Relaxed structures from a DFT study of the aqueous cleavage of the Si-Br bond of Si(SiH3)3-Br (a cluster model of silicon after a halogen's etch) by F⁻; 3 further explicit waters

They can include metastable forms and fragments. Learned potentials proposed many of the starting structures.

The reactants' complex (1 Br, 1 F, 15 H, 3 O and 4 Si atoms, charge -1, singlet), relaxed in B3LYP-D4 in a continuum of water:
24
pbc="F F F"
Si 1.276 0.933 -2.363
Si 1.22 -0.834 -0.826
Si -0.186 -2.653 -1.271
Si 1.68 -0.315 1.412
Br 3.276 -1.978 -1.266
F -2.222 1.723 2.962
O -2.214 -0.696 1.998
O -0.995 0.351 -0.386
O -1.162 2.685 0.898
H 1.23 2.229 -1.638
H 0.103 0.852 -3.272
H 2.513 0.895 -3.185
H 0.108 -3.728 -0.286
H -1.631 -2.32 -1.204
H 0.122 -3.168 -2.631
H 3.02 0.327 1.467
H 0.691 0.595 2.034
H 1.736 -1.58 2.192
H -2.239 0.21 2.419
H -1.572 2.337 1.764
H -1.636 0.375 -1.113
H -1.813 -0.516 1.125
H -1.02 1.262 0.03
H -0.284 3.016 1.139

The products' complex (1 Br, 1 F, 15 H, 3 O and 4 Si atoms, charge -1, singlet), relaxed in B3LYP-D4 in a continuum of water:
24
pbc="F F F"
Si 1.4 -0.619 -1.039
Si 0.503 -2.081 0.566
Si -1.484 -3.148 -0.094
Si 0.508 -1.289 2.778
Br -1.607 0.25 0.53
F 1.625 -3.334 0.607
O 0.697 3.768 -1.327
O -1.256 2.051 -2.254
O 0.4 2.887 1.323
H 1.72 0.716 -0.478
H 2.676 -1.206 -1.548
H 0.497 -0.455 -2.206
H -2.005 -2.616 -1.379
H -1.2 -4.6 -0.301
H -2.546 -3.053 0.94
H -0.819 -1.433 3.428
H 1.477 -2.106 3.569
H 0.948 0.126 2.873
H 0.38 4.674 -1.463
H -0.002 3.191 -1.722
H -0.889 1.455 -2.925
H -1.396 1.475 -1.469
H 0.536 3.249 0.418
H -0.16 2.099 1.174

An intermediate (1 Br, 1 F, 15 H, 3 O and 4 Si atoms, charge -1, singlet), relaxed in B3LYP-D4 in a continuum of water:
24
pbc="F F F"
Si -1.34 -0.628 1.417
Si -0.653 -0.673 -0.825
Si 1.111 0.619 -1.675
Si -2.459 -0.831 -2.316
Br -1.759 2.089 -0.59
F 0.044 -2.234 -0.908
O 2.482 0.62 2.072
O 2.087 -2.02 1.056
O 0.642 2.773 1.674
H -0.664 0.399 2.243
H -2.809 -0.426 1.502
H -1.047 -1.955 2.037
H 0.691 1.279 -2.938
H 2.247 -0.291 -2.016
H 1.635 1.645 -0.747
H -3.759 -0.601 -1.633
H -2.508 -2.201 -2.908
H -2.331 0.13 -3.442
H 1.454 -2.282 0.363
H 1.78 1.272 1.865
H -0.054 2.594 1.006
H 1.822 -2.537 1.833
H 1.173 3.483 1.281
H 2.215 -0.222 1.65

A reactant or product on its own (1 Br, 9 H and 4 Si atoms, singlet), relaxed in B3LYP-D4 in a continuum of water:
14
pbc="F F F"
Si 1.921 -0.595 1.038
Si -0.146 0.277 0.353
Si -1.798 -1.371 0.111
Si 0.032 1.67 -1.526
Br -0.856 1.632 2.076
H 1.742 -1.371 2.292
H 2.877 0.517 1.278
H 2.455 -1.486 -0.024
H -1.923 -2.139 1.376
H -3.098 -0.729 -0.208
H -1.415 -2.291 -0.992
H 0.496 0.867 -2.688
H -1.294 2.265 -1.833
H 1.008 2.754 -1.251

A reactant or product on its own (1 F, 9 H and 4 Si atoms, singlet), relaxed in B3LYP-D4 in a continuum of water:
14
pbc="F F F"
F -0.665 1.652 -1.387
Si -0.177 0.442 -0.37
Si -0.262 -1.583 -1.567
Si 2.02 0.928 0.317
Si -1.659 0.408 1.457
H 0.639 -1.534 -2.748
H 0.185 -2.668 -0.656
H -1.647 -1.87 -2.024
H 2.937 0.975 -0.852
H 2.462 -0.149 1.241
H 2.073 2.232 1.028
H -1.228 -0.676 2.378
H -1.63 1.705 2.182
H -3.047 0.138 1.001
